Relaxed point defects in CdGa2S4 (I-4)

Each is one defect in a periodic cell, named by the atoms that it adds and removes. Nearby atoms may have rearranged, and its site needn't be the most stable one. Unless it was free, the lattice is the bulk crystal's, which may come from another functional.

One Cd vacancy (Cd8Ga18S36), relaxed in r2SCAN+rVV10:
62
Lattice="0 0 -10.1397 8.3367 -8.3367 -5.0698 -16.6733 0 10.1397" pbc="T T T"
S 6.925 -7.131 -11.48
Cd 5.4 -5.501 -10.08
S -1.42 -1.402 -8.932
S -1.438 -7.11 -8.812
S 4.053 -7.097 -8.729
S 1.445 -3.986 -8.742
Ga -0.141 -2.691 -7.668
Ga 5.612 -8.313 -7.513
S -3.975 -6.777 -6.729
S -1.322 -4.255 -6.452
S 4.281 -4.297 -6.49
S 1.223 -1.251 -6.487
S 1.282 -6.834 -6.439
S -4.265 -1.329 -6.448
S 6.898 -6.944 -6.33
Ga -5.405 -5.795 -5.294
Ga 5.539 -5.67 -5.15
Cd 2.73 -2.796 -5.187
Ga -0.031 -5.534 -5.084
Ga -5.534 -0.011 -5.086
Cd -8.209 -2.859 -5.039
Cd -2.838 -2.834 -4.977
Ga -0.016 -0.046 -5.024
S -6.6 -7.564 -4.392
S -9.9 -4.272 -3.752
S -1.264 -6.875 -3.701
S -4.371 -4.486 -3.726
S 1.246 -4.224 -3.694
S -6.785 -1.302 -3.674
S 4.232 -6.798 -3.65
S -1.287 -1.317 -3.644
Ga -2.792 -5.644 -2.537
Ga 2.729 -5.504 -2.536
Ga -8.288 -0.013 -2.549
Ga -8.758 -5.407 -2.253
S -7.094 -4.167 -1.456
S -4.063 -7.151 -1.384
S 1.505 -7.048 -1.385
S -1.559 -4.103 -1.417
S -12.731 -3.938 -1.354
S -9.575 -1.536 -1.422
S -4.08 -1.523 -1.419
S -15.086 -0.727 -0.783
Cd -11.083 -0.013 -0.065
Cd -5.521 -5.603 -0.019
Cd 0.006 -5.515 -0.032
Ga -8.316 -2.792 -0.003
Ga -2.743 -2.714 0.008
Cd -5.524 -0.012 0.002
Ga -13.91 -2.644 0.143
S -4.062 -4.061 1.322
S -7.064 -7.045 1.379
S -9.574 -4.131 1.351
S -7.032 -1.542 1.378
S -12.472 -1.487 1.454
Ga -5.449 -8.216 2.477
Ga -5.533 -2.836 2.535
Ga -11.026 -2.846 2.559
S -6.787 -4.375 3.667
S -9.77 -1.366 3.742
Ga -11.099 -0.081 5.08
S -12.456 -1.351 6.451
